Relaxed crystal structures

Ag2HgSnTe3S (P1), relaxed in r2SCAN+rVV10:
{"group": "P1", "cell": {"a": 6.386, "b": 6.225, "c": 7.612, "alpha": 65.3, "beta": 65.23, "gamma": 90.24}, "sites": [["Ag", "1a", 0, 0, 0], ["Ag", "1a", 0.7896, 0.1433, 0.4196], ["Hg", "1a", 0.2524, 0.661, 0.4925], ["Sn", "1a", 0.4896, 0.4359, -0.02], ["S", "1a", 0.1745, 0.0686, 0.2175], ["Te", "1a", 0.6518, 0.5623, 0.2176], ["Te", "1a", 0.3626, 0.8324, 0.735], ["Te", "1a", 0.8511, 0.3018, 0.7102]]}

AgMg2AlS4 (Pmn21), relaxed in r2SCAN+rVV10:
{"group": "Pmn2_1", "cell": {"a": 8.029, "b": 6.734, "c": 6.455}, "sites": [["Mg", "4b", 0.2484, 0.327, 0], ["Al", "2a", 0, 0.8233, -0.0006], ["Ag", "2a", 0, 0.1627, 0.5019], ["S", "2a", 0, 0.8094, 0.3481], ["S", "2a", 0, 0.143, 0.8966], ["S", "4b", 0.2703, 0.3298, 0.3783]]}
